Relaxed structures: amorphous Si81B19 oxide

A learned potential made each cell by melting and quenching, and DFT then relaxed it at 0 K.

A cell of the glass, with its volume free (B6O63Si27), relaxed in r2SCAN+rVV10:
96
Lattice="11.0859 0 0 0 11.0859 0 0 0 11.0859" pbc="T T T"
Si 4.255 2.25 0.039
O 4.114 0.637 0.127
B 0.03 1.364 0.21
O 10.492 2.573 0.341
O 3.53 7.505 0.456
O 2.122 9.766 0.707
Si 3.647 5.952 0.869
O 8.928 4.706 1.076
O 8.513 10.457 1.127
O 0.134 0.418 1.183
O 8.112 2.198 1.171
O 8.825 7.055 1.21
O 10.808 8.899 1.303
Si 9.376 3.187 1.366
O 3.859 2.815 1.533
O 2.273 5.467 1.601
B 8.336 5.825 1.61
Si 0.806 10.074 1.578
O 4.87 5.724 1.883
B 7.128 2.02 2.089
Si 10.026 7.709 2.054
O 6.52 0.787 2.167
O 11.06 6.49 2.345
O 1.325 2.384 2.533
Si 7.618 10.684 2.456
O 7.352 5.793 2.552
O 6.947 9.252 2.727
Si 2.924 2.416 2.824
Si 1.51 6.286 2.767
O 6.872 3.028 2.947
O 9.924 3.063 2.881
O 2.276 7.705 2.941
Si 5.854 5.923 3.149
O 1.252 10.058 3.146
O 3.309 0.903 3.258
O 9.458 8.241 3.485
Si 0.1 2.39 3.627
O 8.418 0.166 3.736
O 5.517 7.386 3.806
Si 1.813 8.812 4.031
Si 6.048 8.907 4.016
O 3.059 3.455 4.09
O 5.084 10.235 4.101
O 1.581 5.581 4.194
O 10.806 0.954 4.25
O 5.65 4.747 4.285
Si 6.161 3.197 4.391
Si 4.341 0.558 4.452
O 5.18 1.927 4.58
Si 9.507 0.295 4.938
O 0.547 3.296 4.876
O 0.591 8.217 4.892
Si 1.877 4.199 4.954
Si 10.075 8.407 4.97
O 2.997 9.032 5.083
O 6.914 8.947 5.389
O 9.782 9.902 5.517
O 7.144 2.948 5.648
O 3.568 0.317 5.875
O 9.559 7.251 5.973
O 8.98 1.222 6.163
Si 3.444 9.87 6.406
O 6.637 0.266 6.472
O 2.161 4.549 6.495
Si 7.48 1.67 6.599
Si 6.461 9.747 6.733
O 4.89 9.398 6.963
Si 10.113 7.095 7.497
O 2.324 9.618 7.539
O 2.224 6.925 7.558
Si 1.549 5.438 7.703
O 11.006 5.733 7.699
O 0.013 8.365 7.768
O 0.584 2.32 7.861
O 7.341 9.186 7.954
O 7.188 2.251 8.098
Si 1.584 8.307 8.133
O 8.834 7.341 8.464
B 8.245 8.549 8.769
B 0.595 1.748 8.934
O 5.455 0.421 9.015
O 2.008 4.733 9.084
Si 6.589 1.544 9.419
O 1.67 8.217 9.745
B 2.976 4.241 9.897
O 3.914 9.468 9.898
O 7.845 0.69 10.014
O 8.557 9.156 9.954
O 0.601 1.066 10.06
O 3.165 2.886 10.071
Si 4.909 10.643 10.289
O 5.786 2.503 10.512
O 3.812 5.069 10.616
Si 2.793 8.712 10.782
Si 7.801 10.332 10.766
O 6.22 9.983 10.989
